Relaxed point defects in LaCoAl4 (Pmma)

Each is one defect in a periodic cell, named by the atoms that it adds and removes. Nearby atoms may have rearranged, and its site needn't be the most stable one. Unless it was free, the lattice is the bulk crystal's, which may come from another functional.

One interstitial H atom (Al16Co4HLa4), relaxed in r2SCAN with the lattice free:
25
Lattice="0 -8.0669 -0.0002 0.066 20.1673 -7.0486 7.6705 20.1674 -0.0718" pbc="T T T"
Al 0.072 16.085 -6.958
Al 3.923 24.153 -7.038
Al 3.91 28.186 -7.042
Al 0.074 12.052 -6.865
Al 1.995 18.107 -6.698
Al 1.995 22.131 -6.698
Co 5.828 28.186 -5.774
Co 5.805 24.152 -5.747
Al 4.458 18.116 -5.029
Al 4.458 22.122 -5.028
Al 7.178 26.173 -4.989
Al 7.178 30.199 -4.989
La 2.012 12.052 -4.268
La 2.016 16.086 -4.315
La 5.773 16.086 -2.723
La 5.818 20.119 -2.702
H 0.741 8.013 -2.332
Al 0.581 2.04 -1.987
Al 0.581 5.93 -1.987
Al 3.312 10.049 -1.965
Al 3.312 14.055 -1.965
Co 1.915 3.985 -1.189
Co 1.848 8.019 -1.211
Al 5.764 10.035 -0.289
Al 5.764 14.07 -0.289
